Relaxed surfaces of Ba2Ga (Pnma)

Miller indices refer to the conventional cell with roughly a = 8.6 Å, b = 5.7 Å, c = 10.5 Å. A slab's termination, or an adsorbate's site, needn't be the most stable one. Unless it was free, the lattice is the bulk crystal's, which may come from another functional.

A (100) slab (16 Ba and 8 Ga atoms, net moment 1.2 μB), relaxed in r2SCAN+rVV10 with the first 9 atoms held:
24
Lattice="5.627 0 0 0 10.3421 0 0 0 30.6514" pbc="T T F"
Ba 1.407 6.008 13.367
Ga 1.407 9.301 13.978
Ga 4.22 4.13 14.095
Ba 4.22 0.837 14.706
Ba 4.22 7.072 15.946
Ba 1.407 3.27 16.15
Ba 1.407 9.506 17.39
Ga 1.407 6.212 18
Ga 4.22 1.041 18.118
Ba 4.22 6.91 7.864
Ba 1.407 2.924 8.112
Ba 1.407 9.46 9.555
Ga 4.22 1.047 9.836
Ga 1.407 6.074 9.753
Ba 4.22 4.314 10.798
Ba 4.22 8.421 11.964
Ba 1.407 1.893 12.166
Ba 4.22 4.359 18.292
Ba 4.22 8.047 19.827
Ba 1.407 2.161 20.076
Ga 1.407 9.306 21.26
Ga 4.22 3.869 21.486
Ba 1.407 5.861 21.847
Ba 4.22 0.604 22.452

A (101) slab (16 Ba and 8 Ga atoms, net moment 1 μB), relaxed in r2SCAN+rVV10 with the first 9 atoms held:
24
Lattice="5.627 0 0 0 13.1031 0 0 0 28.0513" pbc="T T F"
Ga 1.407 6.102 12.523
Ba 4.22 9.07 12.707
Ba 1.407 2.644 12.868
Ba 4.22 12.939 13.223
Ga 1.407 11.011 13.801
Ba 4.22 5.067 14.25
Ba 1.407 8.036 15.341
Ga 4.22 2.092 15.791
Ba 1.407 0.164 16.369
Ba 4.22 12.967 7.741
Ba 1.407 3.147 8.928
Ba 1.407 8.567 9.698
Ga 4.22 10.466 9.813
Ga 4.22 1.977 10.478
Ba 4.22 5.52 10.523
Ba 1.407 12.296 10.566
Ba 4.22 10.485 16.723
Ba 1.407 4.146 16.861
Ga 4.22 6.804 17.245
Ga 1.407 10.33 18.641
Ba 4.22 1.651 19.234
Ba 1.407 7.15 19.337
Ga 1.407 12.547 19.656
Ba 4.22 10.628 20.605

A (110) slab (24 Ba and 12 Ga atoms, net moment 5.3 μB), relaxed in r2SCAN+rVV10 with the first 14 atoms held:
36
Lattice="9.8182 0 0 0 10.3421 0 0 0 29.5167" pbc="T T F"
Ba 0.723 3.27 12.394
Ba 5.799 8.441 12.511
Ba 6.815 4.335 13.222
Ga 7.316 1.041 13.572
Ga 2.503 9.301 13.639
Ba 3.003 6.008 13.989
Ba 4.019 1.901 14.7
Ba 9.096 7.072 14.817
Ba 0.293 0.837 15.527
Ga 0.794 4.13 15.878
Ga 5.799 6.212 15.945
Ba 6.3 9.506 16.295
Ba 7.316 3.27 17.005
Ba 2.574 8.441 17.122
Ba 9.056 8.736 7.911
Ba 1.295 4.124 8.671
Ba 6.307 5.823 9.214
Ga 0.71 0.941 9.442
Ga 6.123 9.16 9.405
Ba 7.371 1.946 10.079
Ba 2.583 7.55 10.322
Ba 3.749 1.037 10.707
Ga 9.221 6.087 10.929
Ga 3.944 4.393 11.134
Ba 9.411 9.413 11.809
Ba 3.703 4.242 17.708
Ga 9.171 9.564 18.383
Ga 3.894 0.916 18.587
Ba 9.366 6.208 18.81
Ba 0.714 2.379 19.195
Ba 5.744 7.117 19.438
Ga 6.992 3.989 20.111
Ga 2.587 6.112 20.074
Ba 6.808 0.652 20.302
Ba 2.001 9.295 20.846
Ba 4.059 3.565 21.606

A (201) slab (48 Ba and 24 Ga atoms, net moment 6.4 μB), relaxed in r2SCAN+rVV10 with the first 28 atoms held:
72
Lattice="11.2541 0 0 0 22.1939 0 0 0 27.2098" pbc="T T F"
Ga 4.22 15.697 11.649
Ga 9.847 15.697 11.649
Ba 4.22 9.288 11.811
Ba 9.847 9.288 11.811
Ba 4.22 5.012 12.144
Ba 9.847 5.012 12.144
Ba 4.22 19.109 12.308
Ba 9.847 19.109 12.308
Ga 4.22 1.72 12.769
Ga 9.847 1.72 12.769
Ba 1.407 21.901 12.771
Ba 7.034 21.901 12.771
Ga 1.407 10.835 13.414
Ga 7.034 10.835 13.414
Ba 4.22 12.848 13.413
Ba 9.847 12.848 13.413
Ba 1.407 15.64 13.876
Ba 7.034 15.64 13.876
Ba 1.407 7.544 14.039
Ba 7.034 7.544 14.039
Ba 1.407 3.267 14.372
Ba 7.034 3.267 14.372
Ga 1.407 19.052 14.535
Ga 7.034 19.052 14.535
Ga 4.22 6.058 15.398
Ga 9.847 6.058 15.398
Ba 4.22 21.844 15.561
Ba 9.847 21.844 15.561
Ba 4.22 19.553 8.012
Ba 9.847 20.686 7.997
Ba 9.847 14.674 8.309
Ba 4.22 14.754 8.352
Ba 4.22 6.093 8.559
Ba 9.847 6.483 8.554
Ba 1.472 9.79 8.98
Ba 6.968 9.79 8.98
Ga 9.847 11.564 9.478
Ga 4.22 11.757 9.701
Ga 1.404 20.844 9.665
Ga 7.037 20.844 9.665
Ba 4.22 0.645 9.82
Ba 0.892 2.661 9.902
Ba 7.549 2.661 9.902
Ba 1.354 17.446 10.333
Ba 7.086 17.446 10.333
Ga 1.411 6.557 10.552
Ga 7.03 6.557 10.552
Ga 9.847 0.144 10.78
Ba 1.342 13.137 10.778
Ba 7.098 13.137 10.778
Ba 4.22 17.555 15.528
Ba 9.847 17.401 15.741
Ba 9.847 9.46 15.89
Ba 1.474 12.425 16.378
Ba 6.967 12.425 16.378
Ba 4.22 9.311 16.492
Ga 4.22 14.477 16.451
Ga 1.412 1.145 16.816
Ga 7.029 1.145 16.816
Ga 9.847 14.172 16.843
Ba 4.22 3.021 17.32
Ba 9.847 2.95 17.359
Ba 1.28 6.249 17.669
Ba 7.16 6.249 17.669
Ga 1.126 9.531 17.853
Ga 7.314 9.531 17.853
Ba 1.489 20.208 17.983
Ba 6.952 20.208 17.983
Ba 1.691 15.861 18.365
Ba 6.749 15.861 18.365
Ga 4.22 18.215 18.683
Ba 9.847 11.532 19.252

A (111) slab (24 Ba and 12 Ga atoms, net moment 2.7 μB), relaxed in r2SCAN+rVV10 with the first 14 atoms held:
36
Lattice="9.8182 0 0 3.225 11.3235 0 0 0 28.1122" pbc="T T F"
Ba 10.469 5.046 11.789
Ba 2.932 1.896 12.131
Ba 6.743 3.737 12.112
Ba 9.024 0.587 12.453
Ba 9.453 9.086 12.812
Ga 5.728 0.914 13.834
Ga 7.244 6.603 13.773
Ba 5.727 9.721 14.002
Ba 3.948 5.358 14.452
Ga 10.541 2.842 14.62
Ga 2.431 8.476 14.682
Ba 10.04 5.993 15.642
Ba 7.244 3.168 16.001
Ba 3.518 1.859 16.323
Ba 6.592 3.691 7.947
Ba 11.141 5.721 8.124
Ba 2.44 1.965 8.355
Ba 12.62 10.641 8.521
Ga 9.26 2.734 9.611
Ba 5.58 0.041 9.83
Ga 10.477 8.416 9.837
Ba 7.14 7.431 9.953
Ga 4.016 4.474 10.078
Ga 5.56 10.447 10.453
Ba 3.623 7.715 11.36
Ba 9.321 0.087 16.364
Ba 9.034 9.904 16.404
Ba 6.017 7.143 17.009
Ga 3.549 4.943 17.727
Ga 5.539 10.273 17.653
Ga 6.822 0.887 18.573
Ba 2.36 8.016 18.595
Ba 10.5 3.496 18.847
Ga 8.782 6.514 18.759
Ba 6.038 4.027 19.763
Ba 7.872 9.799 19.995

A (100) slab (32 Ba and 16 Ga atoms, net moment 1.5 μB), relaxed in r2SCAN+rVV10:
48
Lattice="5.627 0 0 0 20.6842 0 0 0 32.0954" pbc="T T F"
Ba 4.22 6.762 7.901
Ba 1.407 2.93 8.159
Ba 1.407 19.43 9.07
Ga 1.407 6.105 9.732
Ba 1.407 9.77 9.705
Ga 4.22 0.938 9.821
Ba 4.22 14.775 9.938
Ga 1.407 16.492 10.649
Ga 4.22 11.382 10.766
Ba 4.22 4.168 10.902
Ba 4.22 8.272 11.894
Ba 4.22 18.437 11.899
Ba 1.407 1.602 12.01
Ba 1.407 12.815 12.133
Ba 1.407 5.968 13.153
Ga 1.407 9.335 13.838
Ga 4.22 14.504 13.811
Ba 1.407 16.336 13.875
Ga 1.407 19.589 14.049
Ga 4.22 4.166 14.205
Ba 4.22 11.182 14.499
Ba 4.22 0.755 14.697
Ba 4.22 7.187 15.813
Ba 1.407 3.254 15.974
Ba 4.22 17.431 16.121
Ba 1.407 13.497 16.282
Ba 1.407 19.929 17.398
Ba 1.407 9.502 17.596
Ga 1.407 16.518 17.891
Ga 4.22 1.095 18.046
Ba 4.22 4.348 18.22
Ga 1.407 6.18 18.284
Ga 4.22 11.349 18.258
Ba 4.22 14.716 18.942
Ba 4.22 7.87 19.962
Ba 4.22 19.083 20.085
Ba 1.407 2.247 20.196
Ba 1.407 12.412 20.201
Ba 1.407 16.516 21.193
Ga 1.407 9.303 21.329
Ga 4.22 4.192 21.446
Ba 1.407 5.91 22.157
Ga 1.407 19.746 22.275
Ba 4.22 10.914 22.391
Ga 4.22 14.58 22.363
Ba 4.22 1.254 23.025
Ba 4.22 17.754 23.937
Ba 1.407 13.923 24.194
